Relaxed surfaces of Ir3Mn2Ru (P4/mmm)

Miller indices refer to the conventional cell with roughly a = 2.7 Å, c = 11.1 Å. A slab's termination, or an adsorbate's site, needn't be the most stable one. Unless it was free, the lattice is the bulk crystal's, which may come from another functional.

A (103) slab (30 Ir, 20 Mn and 10 Ru atoms), relaxed in r2SCAN:
60
Lattice="5.443 0 0 0 13.7917 0 0 0 23.2279" pbc="T T F"
Mn 1.361 12.883 7.128
Mn 4.082 12.883 7.128
Mn 1.361 8.267 7.161
Mn 4.082 8.267 7.161
Ir 0 1.428 7.282
Ir 2.722 1.428 7.282
Ir 0 5.963 7.325
Ir 2.722 5.963 7.325
Ir 0 10.581 7.253
Ir 2.722 10.581 7.253
Ru 1.361 3.675 7.355
Ru 4.082 3.675 7.355
Ru 1.361 2.045 9.418
Ru 4.082 2.045 9.418
Mn 1.361 6.698 9.43
Mn 4.082 6.698 9.43
Ir 0 8.966 9.405
Ir 2.722 8.966 9.405
Mn 1.361 11.248 9.364
Mn 4.082 11.248 9.364
Ir 0 13.548 9.428
Ir 2.722 13.548 9.428
Ir 0 4.389 9.473
Ir 2.722 4.389 9.473
Ru 1.361 0.451 11.614
Ru 4.082 0.451 11.614
Ir 0 2.757 11.628
Ir 2.722 2.757 11.628
Ir 0 7.347 11.614
Ir 2.722 7.347 11.614
Mn 1.361 9.618 11.556
Mn 4.082 9.618 11.556
Ir 0 11.938 11.6
Ir 2.722 11.938 11.6
Mn 1.361 5.076 11.672
Mn 4.082 5.076 11.672
Ir 0 1.146 13.8
Ir 2.722 1.146 13.8
Ir 0 5.728 13.823
Ir 2.722 5.728 13.823
Mn 1.361 7.996 13.797
Mn 4.082 7.996 13.797
Ir 0 10.305 13.755
Ir 2.722 10.305 13.755
Ru 1.361 12.649 13.81
Ru 4.082 12.649 13.81
Mn 1.361 3.446 13.863
Mn 4.082 3.446 13.863
Ir 0 8.732 15.903
Ir 2.722 8.732 15.903
Ru 1.361 11.019 15.873
Ru 4.082 11.019 15.873
Ir 0 13.266 15.946
Ir 2.722 13.266 15.946
Ir 0 4.113 15.975
Ir 2.722 4.113 15.975
Mn 1.361 1.811 16.1
Mn 4.082 1.811 16.1
Mn 1.361 6.427 16.067
Mn 4.082 6.427 16.067

A (102) slab (30 Ir, 20 Mn and 10 Ru atoms), relaxed in r2SCAN with the first 24 atoms held:
60
Lattice="5.443 0 0 2.7215 12.3765 0 0 0 26.2395" pbc="T T F"
Ir 2.722 8.786 10.876
Ir 5.443 8.786 10.876
Mn 4.082 6.55 11.296
Mn 6.804 6.55 11.296
Ir 2.722 4.273 11.697
Ir 5.443 4.273 11.697
Ru 1.361 1.999 12.098
Ru 4.082 1.999 12.098
Ir 2.722 12.101 12.5
Ir 5.443 12.101 12.5
Mn 4.082 9.825 12.9
Mn 6.804 9.825 12.9
Ir 2.722 7.589 13.32
Ir 5.443 7.589 13.32
Mn 1.361 5.353 13.741
Mn 4.082 5.353 13.741
Ir 2.722 3.076 14.141
Ir 5.443 3.076 14.141
Ru 1.361 0.802 14.543
Ru 4.082 0.802 14.543
Ir 2.722 10.905 14.944
Ir 5.443 10.905 14.944
Mn 4.082 8.628 15.345
Mn 6.804 8.628 15.345
Ru 1.361 4.305 7.345
Ru 4.082 4.305 7.345
Ir 2.722 2.149 7.674
Ir 5.443 2.149 7.674
Mn 4.082 12.196 7.933
Mn 6.804 12.196 7.933
Ir 2.722 9.99 8.471
Ir 5.443 9.99 8.471
Mn 4.082 7.714 8.784
Mn 6.804 7.714 8.784
Ir 2.722 5.493 9.233
Ir 5.443 5.493 9.233
Ru 1.361 3.19 9.636
Ru 4.082 3.19 9.636
Ir 2.722 0.925 10.088
Ir 5.443 0.925 10.088
Mn 4.082 11.027 10.435
Mn 6.804 11.027 10.435
Ir 2.722 6.383 15.758
Ir 5.443 6.383 15.758
Mn 1.361 4.144 16.195
Mn 4.082 4.144 16.195
Ir 2.722 1.867 16.557
Ir 5.443 1.867 16.557
Ru 4.082 11.947 16.988
Ru 6.804 11.947 16.988
Ir 2.722 9.683 17.311
Ir 5.443 9.683 17.311
Mn 4.082 7.455 17.841
Mn 6.804 7.455 17.841
Ir 2.722 5.171 18.159
Ir 5.443 5.171 18.159
Mn 1.361 2.949 18.678
Mn 4.082 2.949 18.678
Ir 2.722 0.749 18.911
Ir 5.443 0.749 18.911

A (001) slab (6 Ir, 4 Mn and 2 Ru atoms), relaxed in r2SCAN with the first 4 atoms held:
12
Lattice="3.8488 0 0 0 3.8488 0 0 0 23.7117" pbc="T T F"
Ir 0 0 10.902
Ir 1.924 1.924 10.902
Ru 1.924 0 12.768
Ru 0 1.924 12.768
Ir 0 0 7.275
Ir 1.924 1.924 7.275
Mn 1.924 0 8.987
Mn 0 1.924 8.987
Ir 0 0 14.659
Ir 1.924 1.924 14.659
Mn 1.924 0 16.438
Mn 0 1.924 16.438

A (101) slab (24 Ir, 16 Mn and 8 Ru atoms), relaxed in r2SCAN with the first 20 atoms held:
48
Lattice="5.443 0 0 0 11.4437 0 0 0 24.9937" pbc="T T F"
Ir 0 2.939 10.731
Ir 2.722 2.939 10.731
Mn 1.361 8.702 10.741
Mn 4.082 8.702 10.741
Mn 1.361 0.8 11.609
Mn 4.082 0.8 11.609
Ir 0 6.563 11.619
Ir 2.722 6.563 11.619
Ru 1.361 4.427 12.497
Ru 4.082 4.427 12.497
Ir 0 10.149 12.497
Ir 2.722 10.149 12.497
Ir 0 2.291 13.375
Ir 2.722 2.291 13.375
Mn 1.361 8.054 13.385
Mn 4.082 8.054 13.385
Mn 1.361 0.153 14.252
Mn 4.082 0.153 14.252
Ir 0 5.916 14.262
Ir 2.722 5.916 14.262
Ir 0 11.402 7.326
Ir 2.722 11.402 7.326
Mn 1.361 9.31 8.06
Mn 4.082 9.31 8.06
Ir 0 3.555 8.201
Ir 2.722 3.555 8.201
Mn 1.361 1.473 8.925
Mn 4.082 1.473 8.925
Ir 0 7.248 9.048
Ir 2.722 7.248 9.048
Ru 1.361 5.101 9.814
Ru 4.082 5.101 9.814
Ir 0 10.822 9.875
Ir 2.722 10.822 9.875
Ru 1.361 3.792 15.135
Ru 4.082 3.792 15.135
Ir 0 9.476 15.196
Ir 2.722 9.476 15.196
Ir 0 1.638 16.048
Ir 2.722 1.638 16.048
Mn 1.361 7.437 16.13
Mn 4.082 7.437 16.13
Mn 1.361 10.99 16.817
Mn 4.082 10.99 16.817
Ir 0 5.208 16.854
Ir 2.722 5.208 16.854
Ru 1.361 3.185 17.643
Ru 4.082 3.185 17.643
